Relaxed surfaces of CaMgPb (Pnma)

Miller indices refer to the conventional cell with roughly a = 7.9 Å, b = 4.7 Å, c = 8.8 Å. A slab's termination, or an adsorbate's site, needn't be the most stable one. Unless it was free, the lattice is the bulk crystal's, which may come from another functional.

A (101) slab (8 Ca, 8 Mg and 8 Pb atoms), relaxed in r2SCAN:
24
Lattice="4.7277 0 0 0 11.9058 0 0 0 25.1305" pbc="T T F"
Pb 1.182 0.193 7.457
Ca 3.546 2.593 7.587
Ca 1.182 8.991 8.029
Mg 3.546 6.198 8.542
Pb 1.182 4.596 8.778
Mg 3.546 11.483 9.114
Mg 1.182 1.757 10.008
Pb 3.546 8.637 10.258
Mg 1.182 6.888 10.798
Ca 3.546 4.372 11.391
Ca 1.182 10.656 11.558
Pb 3.546 1.157 11.73
Pb 1.182 5.463 13.401
Ca 3.546 7.869 13.572
Ca 1.182 2.248 13.739
Mg 3.546 11.638 14.333
Pb 1.182 9.888 14.872
Mg 3.546 4.862 15.122
Mg 1.182 7.042 16.017
Pb 3.546 2.023 16.352
Mg 1.182 0.421 16.588
Ca 3.546 9.534 17.102
Ca 1.182 4.026 17.544
Pb 3.546 6.426 17.674

A (100) slab (8 Ca, 8 Mg and 8 Pb atoms), relaxed in r2SCAN:
24
Lattice="4.7277 0 0 0 8.8775 0 0 0 30.553" pbc="T T F"
Ca 1.182 1.665 7.811
Mg 1.182 5.07 8.702
Pb 3.546 3.381 9.007
Pb 1.182 7.867 9.405
Mg 3.546 0.505 10.19
Ca 3.546 6.078 11.102
Ca 1.182 2.771 11.525
Mg 1.182 8.331 12.405
Pb 3.546 1.061 13.209
Pb 1.182 5.469 13.351
Mg 3.546 3.898 14.178
Ca 3.546 7.258 15.089
Ca 1.182 1.62 15.464
Mg 1.182 4.98 16.375
Pb 3.546 3.408 17.202
Pb 1.182 7.817 17.344
Mg 3.546 0.546 18.148
Ca 3.546 6.106 19.028
Ca 1.182 2.799 19.451
Mg 1.182 8.373 20.363
Pb 3.546 1.01 21.148
Pb 1.182 5.496 21.546
Mg 3.546 3.807 21.851
Ca 3.546 7.213 22.742

A (210) slab (16 Ca, 16 Mg and 16 Pb atoms), relaxed in r2SCAN:
48
Lattice="8.8775 0 0 0 12.3427 0 0 0 25.8118" pbc="T T F"
Pb 5.54 0.417 7.468
Pb 7.777 6.588 7.468
Ca 7.253 3.333 7.721
Ca 6.063 9.505 7.721
Mg 5.109 6.134 8.358
Mg 8.207 12.306 8.358
Mg 3.969 2.539 8.495
Mg 0.47 8.71 8.495
Ca 1.537 5.414 8.986
Ca 2.901 11.585 8.986
Pb 1.121 2.123 9.056
Pb 3.318 8.294 9.056
Pb 5.437 4.086 10.526
Pb 7.879 10.257 10.526
Ca 6.036 0.802 10.823
Ca 7.28 6.973 10.823
Mg 8.342 3.431 11.216
Mg 4.975 9.602 11.216
Mg 0.567 0.233 11.443
Mg 3.872 6.405 11.443
Ca 2.805 2.812 12.02
Ca 1.634 8.983 12.02
Pb 1.056 5.684 12.269
Pb 3.383 11.855 12.269
Pb 7.822 1.559 13.542
Pb 5.495 7.731 13.542
Ca 6.073 4.432 13.792
Ca 7.243 10.603 13.792
Mg 5.006 0.839 14.369
Mg 8.31 7.01 14.369
Mg 0.536 3.813 14.596
Mg 3.903 9.984 14.596
Ca 1.597 0.27 14.988
Ca 2.842 6.442 14.988
Pb 3.441 3.158 15.286
Pb 0.998 9.329 15.286
Ca 7.34 1.83 16.825
Pb 7.757 5.121 16.755
Ca 5.976 8.001 16.825
Pb 5.56 11.292 16.755
Mg 4.908 4.705 17.317
Mg 8.408 10.876 17.317
Mg 3.768 1.109 17.454
Mg 0.67 7.281 17.454
Ca 1.624 3.91 18.091
Ca 2.814 10.082 18.091
Pb 1.101 0.656 18.344
Pb 3.338 6.827 18.344

A (112) slab (16 Ca, 16 Mg and 16 Pb atoms), relaxed in r2SCAN:
48
Lattice="9.2351 0 0 -4.3946 12.0327 0 0 0 25.617" pbc="T T F"
Pb 2.747 6.246 7.498
Pb -0.844 9.219 7.625
Mg 1.007 11.357 7.635
Ca 5.304 8.249 7.919
Ca 7.662 1.961 8.223
Mg 2.16 3.564 8.3
Mg 5.048 4.777 8.416
Ca -0.372 6.097 8.557
Pb 3.7 10.956 8.831
Ca -2.395 11.795 8.774
Pb 4.56 1.93 8.856
Mg 1.808 8.628 8.996
Pb 0.17 3.46 10.487
Mg -1.309 8.868 10.495
Pb 6.067 6.553 10.632
Ca 2.871 5.609 10.963
Ca 0.976 11.39 11.03
Mg 8.872 0.622 11.245
Mg 2.768 2.074 11.296
Ca 6.249 3.284 11.571
Ca 4.384 9.235 11.666
Pb 1.264 8.222 12.006
Mg -0.631 5.941 12.111
Pb -2.169 11.312 12.092
Pb 7.01 0.721 13.525
Mg 5.471 6.092 13.505
Pb 3.576 3.811 13.611
Ca 0.457 2.797 13.951
Ca -1.409 8.749 14.046
Mg 2.073 9.959 14.321
Mg -4.032 11.411 14.372
Ca 3.865 0.643 14.587
Ca 1.969 6.423 14.654
Pb -1.226 5.48 14.985
Mg 6.15 3.165 15.122
Pb 4.67 8.573 15.13
Mg 3.032 3.405 16.621
Ca 7.236 0.237 16.843
Pb 1.14 1.076 16.786
Pb 0.28 10.103 16.761
Ca 5.213 5.936 17.06
Mg -0.208 7.256 17.201
Mg 2.68 8.469 17.317
Ca -2.822 10.072 17.394
Ca -0.463 3.784 17.698
Mg 3.834 0.676 17.982
Pb 5.684 2.814 17.992
Pb 2.094 5.787 18.119

A (013) slab (20 Ca, 20 Mg and 20 Pb atoms), relaxed in r2SCAN:
60
Lattice="7.9332 0 0 0 16.7324 0 0 0 26.0656" pbc="T T F"
Pb 1.786 4.327 7.588
Pb 2.181 12.693 7.588
Ca 0.132 1.453 7.701
Ca 3.835 9.819 7.701
Mg 1.051 7.111 7.922
Mg 2.916 15.477 7.922
Pb 6.135 7.688 8.143
Pb 5.765 16.054 8.143
Mg 6.9 4.866 8.213
Mg 5 13.232 8.213
Ca 4.007 2.043 8.594
Ca 7.893 10.41 8.594
Ca 3.793 5.871 9.776
Ca 0.174 14.237 9.776
Pb 1.805 0.419 10.287
Mg 1.087 3.351 10.332
Pb 2.162 8.786 10.287
Mg 2.88 11.717 10.332
Mg 6.704 0.661 10.693
Pb 5.988 3.562 10.717
Mg 5.196 9.027 10.693
Pb 5.912 11.928 10.717
Ca 7.771 6.502 11.068
Ca 4.129 14.868 11.068
Ca 3.751 1.861 12.558
Ca 0.216 10.227 12.558
Pb 2.059 4.796 12.743
Pb 1.907 13.162 12.743
Mg 2.926 7.606 12.902
Mg 1.041 15.972 12.902
Mg 5.007 5.119 13.163
Mg 6.892 13.485 13.163
Pb 5.874 7.929 13.323
Pb 6.026 16.295 13.323
Ca 7.717 2.498 13.508
Ca 4.183 10.864 13.508
Ca 0.162 6.223 14.998
Ca 3.804 14.589 14.998
Pb 2.021 0.797 15.349
Pb 1.946 9.163 15.349
Mg 2.737 3.698 15.373
Mg 1.23 12.064 15.373
Mg 5.053 1.008 15.733
Mg 6.847 9.374 15.733
Pb 5.771 3.939 15.779
Pb 6.128 12.306 15.779
Ca 4.14 6.854 16.289
Ca 7.76 15.22 16.289
Ca 0.041 2.315 17.472
Ca 3.926 10.682 17.472
Pb 1.798 5.037 17.923
Mg 1.033 7.859 17.852
Pb 2.168 13.403 17.923
Mg 2.933 16.225 17.852
Mg 6.882 5.614 18.144
Mg 5.017 13.98 18.144
Ca 4.098 2.906 18.365
Ca 7.802 11.272 18.365
Pb 5.753 0.032 18.478
Pb 6.147 8.398 18.478
